Relaxed structures: Zr3Ti3Sn2Si

The amount of Sb in Zr3Ti3Sn2Si was varied, by putting it in place of one Sn atom in cells of 27 and 18 atoms. In each cell the atoms and the lattice relaxed.

Zr3Ti3Sn2Si (P-62m), relaxed in vdW-DF3-opt1 (Quantum ESPRESSO):
{"group": "P-62m", "cell": {"a": 7.241, "c": 3.837}, "sites": [["Si", "1a", 0, 0, 0], ["Sn", "2d", "1/3", "2/3", 0.5], ["Ti", "3g", 0, 0.769, 0.5], ["Zr", "3f", 0, 0.3892, 0]]}

Zr3Ti3Sn2Si (P-62m), relaxed in r2SCAN+D3(BJ)-ATM (our DFT code):
{"group": "P-62m", "cell": {"a": 7.263, "c": 3.859}, "sites": [["Si", "1a", 0, 0, 0], ["Sn", "2d", "1/3", "2/3", 0.5], ["Ti", "3g", 0, 0.7708, 0.5], ["Zr", "3f", 0, 0.3889, 0]]}

Sb substituting for Sn in Zr3Ti3Sn2Si (P-62m), 16.7% Sb, relaxed in r2SCAN (our DFT code):
{"group": "R3", "cell": {"a": 12.585, "c": 11.681}, "sites": [["Sb", "3a", 0, 0, 0.5], ["Si", "9b", 0.0001, 0.6669, 0.3333], ["Sn", "3a", 0, 0, 0.1659], ["Sn", "3a", 0, 0, 0.8342], ["Sn", "9b", 0, 0.3333, 0.5], ["Ti", "9b", 0.0759, 0.5904, 0.8331], ["Ti", "9b", 0.0759, 0.5904, 0.1668], ["Ti", "9b", 0.076, 0.5906, 0.5001], ["Zr", "9b", 0.2032, 0.0737, 0.667], ["Zr", "9b", 0.2032, 0.0736, 0.3331], ["Zr", "9b", 0.2035, 0.4626, 0.6666]]}

Sb substituting for Sn in Zr3Ti3Sn2Si (P-62m), 16.7% Sb, relaxed in PBEsol (our DFT code):
{"group": "R3", "cell": {"a": 12.507, "c": 11.499}, "sites": [["Sb", "3a", 0, 0, 0.1667], ["Si", "9b", 0.0002, 0.667, 0], ["Sn", "3a", 0, 0, 0.5009], ["Sn", "3a", 0, 0, 0.8324], ["Sn", "9b", 0, 0.3333, 0.5], ["Ti", "9b", 0.0767, 0.5895, 0.4997], ["Ti", "9b", 0.0768, 0.5898, 0.1667], ["Ti", "9b", 0.0768, 0.5894, 0.8335], ["Zr", "9b", 0.2028, 0.0733, 0.9999], ["Zr", "9b", 0.2029, 0.0735, 0.3335], ["Zr", "9b", 0.2035, 0.4626, 0.3333]]}

Sb substituting for Sn in Zr3Ti3Sn2Si (P-62m), 16.7% Sb, relaxed in vdW-DF3-opt1 (Quantum ESPRESSO):
{"group": "R3", "cell": {"a": 12.51, "c": 11.552}, "sites": [["Sb", "3a", 0, 0, 0.5], ["Si", "9b", 0.0001, 0.6669, 0.3333], ["Sn", "3a", 0, 0, 0.1658], ["Sn", "3a", 0, 0, 0.8342], ["Sn", "9b", 0, 0.3333, 0.5], ["Ti", "9b", 0.0766, 0.5894, 0.1668], ["Ti", "9b", 0.0767, 0.5896, 0.8331], ["Ti", "9b", 0.0768, 0.5898, 0.5], ["Zr", "9b", 0.2029, 0.0731, 0.3332], ["Zr", "9b", 0.2029, 0.0732, 0.667], ["Zr", "9b", 0.2033, 0.4628, 0.6666]]}

Sb substituting for Sn in Zr3Ti3Sn2Si (P-62m), 16.7% Sb, relaxed in r2SCAN+D3(BJ)-ATM (our DFT code):
{"group": "R3", "cell": {"a": 12.543, "c": 11.623}, "sites": [["Sb", "3a", 0, 0, 0.5001], ["Si", "9b", 0.0001, 0.6665, 0], ["Sn", "3a", 0, 0, 0.1659], ["Sn", "3a", 0, 0, 0.8342], ["Sn", "9b", 0, 0.3334, 0.1667], ["Ti", "9b", 0.0761, 0.5902, 0.8331], ["Ti", "9b", 0.0762, 0.5902, 0.1667], ["Ti", "9b", 0.0762, 0.5904, 0.5001], ["Zr", "9b", 0.203, 0.0733, 0.3332], ["Zr", "9b", 0.203, 0.0734, 0.667], ["Zr", "9b", 0.2033, 0.4627, 0.6666]]}

Sb substituting for Sn in Zr3Ti3Sn2Si (P-62m), 16.7% Sb, relaxed in HSE06 (our DFT code):
{"group": "R3", "cell": {"a": 12.47, "c": 11.787}, "sites": [["Sb", "3a", 0, 0, 0.1667], ["Si", "9b", 0.0001, 0.6666, 0.6666], ["Sn", "3a", 0, 0, 0.5004], ["Sn", "3a", 0, 0, 0.833], ["Sn", "9b", 0.0001, 0.3334, 0.1667], ["Ti", "9b", 0.0746, 0.5917, 0.4998], ["Ti", "9b", 0.0747, 0.5918, 0.1668], ["Ti", "9b", 0.0748, 0.5917, 0.8334], ["Zr", "9b", 0.2032, 0.0735, 0.3336], ["Zr", "9b", 0.2033, 0.4628, 0.3333], ["Zr", "9b", 0.2033, 0.0734, 0.9998]]}

Sb substituting for Sn in Zr3Ti3Sn2Si (P-62m), 25% Sb, relaxed in r2SCAN (our DFT code):
{"group": "P-6", "cell": {"a": 7.252, "c": 7.811}, "sites": [["Sb", "1a", 0, 0, 0], ["Si", "2i", "2/3", "1/3", 0.25], ["Sn", "1b", 0, 0, 0.5], ["Sn", "1c", "1/3", "2/3", 0], ["Sn", "1d", "1/3", "2/3", 0.5], ["Ti", "3j", 0.4391, 0.3342, 0], ["Ti", "3k", 0.4389, 0.3333, 0.5], ["Zr", "6l", 0.0564, 0.3332, 0.2501]]}

Sb substituting for Sn in Zr3Ti3Sn2Si (P-62m), 25% Sb, relaxed in PBEsol (our DFT code):
{"group": "P-6", "cell": {"a": 7.213, "c": 7.675}, "sites": [["Sb", "1a", 0, 0, 0], ["Si", "2i", "2/3", "1/3", 0.2499], ["Sn", "1b", 0, 0, 0.5], ["Sn", "1c", "1/3", "2/3", 0], ["Sn", "1d", "1/3", "2/3", 0.5], ["Ti", "3j", 0.4361, 0.3342, 0], ["Ti", "3k", 0.4362, 0.3335, 0.5], ["Zr", "6l", 0.0564, 0.3327, 0.2499]]}

Sb substituting for Sn in Zr3Ti3Sn2Si (P-62m), 25% Sb, relaxed in vdW-DF3-opt1 (Quantum ESPRESSO):
{"group": "P-6", "cell": {"a": 7.213, "c": 7.715}, "sites": [["Sb", "1a", 0, 0, 0], ["Si", "2i", "2/3", "1/3", 0.25], ["Sn", "1b", 0, 0, 0.5], ["Sn", "1c", "1/3", "2/3", 0], ["Sn", "1d", "1/3", "2/3", 0.5], ["Ti", "3j", 0.4366, 0.3344, 0], ["Ti", "3k", 0.4363, 0.3334, 0.5], ["Zr", "6l", 0.057, 0.333, 0.2501]]}

Sb substituting for Sn in Zr3Ti3Sn2Si (P-62m), 25% Sb, relaxed in r2SCAN+D3(BJ)-ATM (our DFT code):
{"group": "P-6", "cell": {"a": 7.23, "c": 7.769}, "sites": [["Sb", "1a", 0, 0, 0], ["Si", "2i", "2/3", "1/3", 0.25], ["Sn", "1b", 0, 0, 0.5], ["Sn", "1c", "1/3", "2/3", 0], ["Sn", "1d", "1/3", "2/3", 0.5], ["Ti", "3j", 0.4384, 0.3342, 0], ["Ti", "3k", 0.4382, 0.3333, 0.5], ["Zr", "6l", 0.0567, 0.3331, 0.2501]]}

Sb substituting for Sn in Zr3Ti3Sn2Si (P-62m), 25% Sb, relaxed in HSE06 (our DFT code):
{"group": "P-6", "cell": {"a": 7.195, "c": 7.854}, "sites": [["Sb", "1a", 0, 0, 0], ["Si", "2i", "2/3", "1/3", 0.25], ["Sn", "1b", 0, 0, 0.5], ["Sn", "1c", "1/3", "2/3", 0], ["Sn", "1d", "1/3", "2/3", 0.5], ["Ti", "3j", 0.4417, 0.334, 0], ["Ti", "3k", 0.4417, 0.3334, 0.5], ["Zr", "6l", 0.0569, 0.3334, 0.2501]]}
